Relaxed structures from a DFT study of atomic H adsorbed on fluorinated monoclinic ZrO2(001), with 7.5 bridging F per nm²

They can include metastable forms and reference structures, such as a clean host or a free molecule. Learned potentials proposed many of the starting structures, and made any amorphous part.

A slab (F16HO56Zr32, net moment 1 μB), relaxed in r2SCAN+rVV10 with the first 28 atoms held:
105
Lattice="10.2553 0 0 0 10.4642 0 0 0 27" pbc="T T F"
F 4.083 1.177 5
F 9.21 1.177 5.001
F 4.082 6.41 5.001
F 9.21 6.41 5
O 4.286 3.775 5.25
O 9.414 3.775 5.249
O 4.287 9.007 5.25
O 9.413 9.007 5.25
F 1.43 0.992 5.605
F 6.557 0.99 5.606
F 1.429 6.222 5.605
F 6.558 6.223 5.606
Zr 3.063 4.962 6.159
Zr 8.192 4.962 6.159
Zr 3.063 10.194 6.159
Zr 8.191 10.194 6.16
Zr 0.015 2.413 6.381
Zr 5.142 2.413 6.381
Zr 0.015 7.645 6.381
Zr 5.143 7.645 6.382
O 1.687 3.578 6.772
O 6.816 3.578 6.772
O 1.687 8.81 6.772
O 6.815 8.811 6.773
O 3.662 1.249 7.48
O 8.789 1.249 7.48
O 3.662 6.481 7.479
O 8.79 6.48 7.48
O 4.068 3.919 7.797
O 9.2 3.916 7.793
O 4.075 9.152 7.794
O 9.199 9.151 7.794
O 0.895 1.595 8.264
O 6.025 1.596 8.279
O 0.891 6.829 8.278
O 6.018 6.832 8.282
Zr 2.489 2.797 8.701
Zr 7.623 2.802 8.709
Zr 2.495 8.028 8.698
Zr 7.617 8.04 8.704
Zr 4.774 0.229 9.137
Zr 9.898 0.229 9.133
Zr 4.758 5.462 9.134
Zr 9.891 5.453 9.129
O 1.285 4.245 9.49
O 6.395 4.23 9.504
O 1.287 9.47 9.485
O 6.422 9.481 9.513
O 3.206 1.333 10.083
O 8.322 1.325 10.112
O 3.191 6.564 10.085
O 8.316 6.561 10.085
O 3.644 3.88 10.392
O 8.769 3.869 10.377
O 3.658 9.114 10.38
O 8.794 9.115 10.383
O 0.473 0.993 10.954
O 5.559 0.989 10.998
O 0.421 6.197 10.987
O 5.557 6.211 10.985
Zr 2.072 4.984 11.342
Zr 7.224 5 11.322
Zr 2.083 10.223 11.323
Zr 7.239 10.249 11.358
Zr 4.327 2.417 11.767
Zr 9.457 2.376 11.805
Zr 4.36 7.666 11.765
Zr 9.473 7.656 11.76
O 0.837 3.594 12.182
O 5.934 3.641 12.216
O 0.83 8.844 12.179
O 5.967 8.847 12.2
O 2.737 1.312 12.689
O 2.761 6.547 12.688
O 7.882 6.543 12.687
O 7.727 1.378 12.789
O 3.189 3.992 12.99
O 8.312 4.005 12.957
O 3.194 9.212 12.979
O 8.315 9.156 12.991
O 0.004 6.907 13.716
O 5.121 6.918 13.73
O 5.084 1.712 13.754
O 10.212 1.737 13.763
Zr 6.782 2.86 14.01
Zr 1.695 2.825 14.081
Zr 1.714 8.014 14.062
Zr 6.812 8.034 14.086
Zr 8.96 0.224 14.227
Zr 3.735 0.278 14.318
Zr 3.764 5.508 14.326
Zr 8.897 5.51 14.313
F 0.323 4.301 14.839
F 0.332 9.502 14.804
F 5.443 4.306 14.858
F 5.433 9.54 14.868
O 2.489 1.434 15.239
O 2.526 6.666 15.249
O 7.66 6.663 15.244
O 7.554 1.361 15.358
F 7.942 3.95 15.426
F 2.795 4.021 15.475
F 2.776 9.251 15.462
F 7.895 9.285 15.466
H 7.093 0.794 15.984

A slab (F16HO56Zr32, net moment 1 μB), relaxed in r2SCAN+rVV10 with the first 28 atoms held:
105
Lattice="10.2553 0 0 0 10.4642 0 0 0 27" pbc="T T F"
F 4.083 1.177 5
F 9.21 1.177 5.001
F 4.082 6.41 5.001
F 9.21 6.41 5
O 4.286 3.775 5.25
O 9.414 3.775 5.249
O 4.287 9.007 5.25
O 9.413 9.007 5.25
F 1.43 0.992 5.605
F 6.557 0.99 5.606
F 1.429 6.222 5.605
F 6.558 6.223 5.606
Zr 3.063 4.962 6.159
Zr 8.192 4.962 6.159
Zr 3.063 10.194 6.159
Zr 8.191 10.194 6.16
Zr 0.015 2.413 6.381
Zr 5.142 2.413 6.381
Zr 0.015 7.645 6.381
Zr 5.143 7.645 6.382
O 1.687 3.578 6.772
O 6.816 3.578 6.772
O 1.687 8.81 6.772
O 6.815 8.811 6.773
O 3.662 1.249 7.48
O 8.789 1.249 7.48
O 3.662 6.481 7.479
O 8.79 6.48 7.48
O 4.071 3.917 7.793
O 9.197 3.919 7.796
O 4.07 9.152 7.794
O 9.204 9.151 7.794
O 0.898 1.595 8.278
O 6.023 1.595 8.264
O 0.891 6.831 8.28
O 6.019 6.828 8.278
Zr 2.495 2.802 8.709
Zr 7.617 2.797 8.7
Zr 2.489 8.04 8.704
Zr 7.623 8.028 8.698
Zr 4.771 0.229 9.133
Zr 9.902 0.229 9.137
Zr 4.763 5.453 9.129
Zr 9.886 5.462 9.134
O 1.267 4.229 9.505
O 6.413 4.245 9.49
O 1.294 9.48 9.514
O 6.415 9.47 9.486
O 3.194 1.324 10.111
O 8.334 1.333 10.083
O 3.189 6.561 10.084
O 8.319 6.564 10.085
O 3.641 3.868 10.378
O 8.772 3.88 10.392
O 3.666 9.114 10.383
O 8.786 9.115 10.38
O 0.432 0.991 10.997
O 5.602 0.995 10.952
O 0.431 6.212 10.984
O 5.549 6.198 10.986
Zr 2.097 5 11.323
Zr 7.199 4.983 11.342
Zr 7.211 10.223 11.324
Zr 2.113 10.249 11.358
Zr 4.33 2.374 11.805
Zr 9.454 2.417 11.766
Zr 4.346 7.655 11.76
Zr 9.488 7.666 11.766
O 0.805 3.643 12.218
O 5.964 3.594 12.182
O 0.839 8.848 12.201
O 5.957 8.846 12.18
O 7.865 1.312 12.689
O 2.755 6.542 12.687
O 7.889 6.547 12.688
O 2.6 1.38 12.789
O 3.183 4.004 12.957
O 8.317 3.992 12.99
O 3.187 9.155 12.99
O 8.321 9.212 12.98
O 5.132 6.906 13.715
O 10.25 6.917 13.729
O 5.086 1.736 13.763
O 10.213 1.711 13.752
Zr 1.654 2.859 14.009
Zr 6.823 2.826 14.082
Zr 1.684 8.035 14.086
Zr 6.842 8.015 14.063
Zr 3.833 0.223 14.225
Zr 8.864 0.278 14.319
Zr 3.769 5.51 14.313
Zr 8.892 5.508 14.326
F 5.45 4.3 14.839
F 5.458 9.5 14.806
F 0.313 4.305 14.859
F 0.305 9.54 14.869
O 7.619 1.435 15.239
O 2.533 6.664 15.244
O 7.656 6.668 15.249
O 2.427 1.358 15.356
F 2.812 3.951 15.426
F 7.921 4.022 15.476
F 2.765 9.285 15.465
F 7.903 9.252 15.463
H 1.971 0.795 15.989
